Relaxed structures from a DFT study of an adlayer of CH on Si/Ti-terminated C54-TiSi2(131) (axes a < b < c)

They can include metastable forms and reference structures, such as a clean host or a free molecule. Learned potentials proposed many of the starting structures, and made any amorphous part.

A slab (C12H12Si48Ti24), relaxed in rev-vdW-DF2 with the first 36 atoms held:
96
Lattice="11.2998 0 0 -0.3276 9.7828 0 0 0 22.5" pbc="T T F"
Ti 2.534 0.134 6.02
Si -0.004 1.211 6
Si 8.731 2.317 6.04
Ti 6.192 3.394 6.02
Si 3.653 4.472 6
Si 1.088 5.578 6.04
Ti 9.849 6.655 6.02
Si 7.311 7.733 6
Si 4.746 8.839 6.04
Si 6.667 0.95 6.576
Si 4.103 2.057 6.615
Ti 1.564 3.134 6.596
Si 10.325 4.211 6.576
Si 7.76 5.317 6.615
Ti 5.221 6.395 6.596
Si 2.682 7.472 6.576
Si 0.117 8.578 6.615
Ti 8.879 9.656 6.596
Si 4.083 0.167 8.302
Si 1.518 1.274 8.342
Ti 10.279 2.351 8.322
Si 7.74 3.428 8.302
Si 5.175 4.535 8.342
Ti 2.636 5.612 8.322
Si 0.098 6.689 8.302
Si 8.832 7.796 8.342
Ti 6.294 8.873 8.322
Si 8.189 1.013 8.918
Ti 5.651 2.09 8.898
Si 3.112 3.168 8.878
Si 0.547 4.274 8.918
Ti 9.308 5.351 8.898
Si 6.769 6.428 8.878
Si 4.204 7.535 8.918
Ti 1.666 8.612 8.898
Si 10.427 9.69 8.878
Si 5.659 0.178 10.502
Si 0.444 2.394 10.504
Ti 3.069 1.284 10.597
Si 4.134 5.686 10.626
Si 7.837 8.948 10.635
Si 9.223 3.51 10.676
Si 1.598 6.755 10.683
Ti 6.669 4.653 10.763
Ti 10.4 7.855 10.79
Si 0.967 0.007 11.049
Ti 2.101 4.254 11.138
Si 7.191 2.19 11.224
Si 4.579 3.275 11.172
Si 10.871 5.331 11.166
Si 8.314 6.545 11.203
Ti 5.72 7.596 11.211
Si 3.218 8.619 11.198
Ti 9.697 1.082 11.453
Si 4.792 1.196 12.571
Si 1.639 2.176 12.661
Ti 7.151 0.374 13.012
Ti 10.79 3.317 12.965
Si 7.849 5.032 13.014
Ti 3.05 6.782 13.037
Si 0.633 8.123 12.961
Si 9.167 8.809 12.986
Si 5.545 5.92 13.086
Si 1.138 5.063 13.309
Ti 5.828 3.211 13.503
Ti 10.025 6.341 13.543
Ti 2.857 0.066 13.588
Si 3.194 3.701 13.619
Si 4.966 8.593 13.653
Si 10.979 0.83 13.824
C 9.254 4.348 14.014
C 3.944 1.993 14.067
Si 8.775 2.414 14.054
C 4.346 5.012 14.139
C 0.87 6.659 14.071
C 1.429 3.511 14.274
C 6.984 6.184 14.262
C 0.674 9.473 14.315
C 7.079 1.993 14.489
C 3.381 8.227 14.486
Si 7.562 7.903 14.556
C 9.372 7.937 14.752
C 6.266 9.083 14.884
C 10.268 1.977 14.961
H 4.19 1.779 15.128
H 9.119 4.493 15.108
H 4.478 5.227 15.213
H 6.868 5.669 15.236
H 0.963 6.83 15.151
H 1.23 3.196 15.307
H 0.622 9.079 15.34
H 9.918 8.472 15.536
H 6.877 1.843 15.564
H 3.272 8.11 15.575
H 5.983 9.568 15.823
H 10.626 2.382 15.911

A slab (C12H12Si48Ti24), relaxed in rev-vdW-DF2 with the first 36 atoms held:
96
Lattice="11.2998 0 0 -0.3276 9.7828 0 0 0 22.5" pbc="T T F"
Ti 2.534 0.134 6.02
Si -0.004 1.211 6
Si 8.731 2.317 6.04
Ti 6.192 3.394 6.02
Si 3.653 4.472 6
Si 1.088 5.578 6.04
Ti 9.849 6.655 6.02
Si 7.311 7.733 6
Si 4.746 8.839 6.04
Si 6.667 0.95 6.576
Si 4.103 2.057 6.615
Ti 1.564 3.134 6.596
Si 10.325 4.211 6.576
Si 7.76 5.317 6.615
Ti 5.221 6.395 6.596
Si 2.682 7.472 6.576
Si 0.117 8.578 6.615
Ti 8.879 9.656 6.596
Si 4.083 0.167 8.302
Si 1.518 1.274 8.342
Ti 10.279 2.351 8.322
Si 7.74 3.428 8.302
Si 5.175 4.535 8.342
Ti 2.636 5.612 8.322
Si 0.098 6.689 8.302
Si 8.832 7.796 8.342
Ti 6.294 8.873 8.322
Si 8.189 1.013 8.918
Ti 5.651 2.09 8.898
Si 3.112 3.168 8.878
Si 0.547 4.274 8.918
Ti 9.308 5.351 8.898
Si 6.769 6.428 8.878
Si 4.204 7.535 8.918
Ti 1.666 8.612 8.898
Si 10.427 9.69 8.878
Si 5.596 0.217 10.593
Ti 3.066 1.284 10.61
Si 0.519 2.414 10.637
Si 9.253 3.478 10.593
Ti 6.723 4.545 10.61
Si 4.176 5.675 10.637
Si 1.611 6.739 10.593
Ti 10.381 7.806 10.611
Si 7.834 8.935 10.637
Si 4.623 3.242 11.145
Si 8.28 6.503 11.145
Si 0.637 9.764 11.145
Si 7.189 2.078 11.194
Si 10.846 5.339 11.194
Si 3.204 8.6 11.195
Ti 9.707 1.105 11.308
Ti 2.065 4.366 11.307
Ti 5.722 7.627 11.308
Si 4.592 1.213 12.764
Si 2.32 2.43 12.76
Si 8.25 4.474 12.764
Si 5.978 5.691 12.761
Si 0.607 7.736 12.764
Si 9.636 8.952 12.761
Ti 7.105 0.133 13.034
Ti 10.762 3.394 13.034
Ti 3.12 6.655 13.034
Ti 5.989 3.231 13.551
Ti 9.646 6.492 13.552
Ti 2.004 9.753 13.553
Si 8.499 2.195 13.672
Si 0.856 5.456 13.672
Si 4.513 8.716 13.672
Si 10.971 0.942 13.956
C 1.201 1.884 14.05
Si 3.328 4.202 13.955
C 4.858 5.143 14.049
Si 6.986 7.464 13.955
C 8.516 8.404 14.05
C 3.967 2.394 14.143
C 7.625 5.655 14.144
C -0.017 8.916 14.144
C 6.876 1.697 14.487
C 10.533 4.958 14.488
C 2.891 8.219 14.488
C 9.865 2.061 14.834
C 2.223 5.321 14.833
C 5.88 8.582 14.833
H 3.822 1.964 15.149
H 1.357 2.315 15.051
H 7.478 5.225 15.149
H 5.015 5.572 15.052
H -0.164 8.486 15.149
H 8.672 8.834 15.052
H 6.887 1.439 15.556
H 10.544 4.699 15.556
H 2.902 7.96 15.556
H 9.974 2.464 15.845
H 2.332 5.724 15.845
H 5.99 8.985 15.845
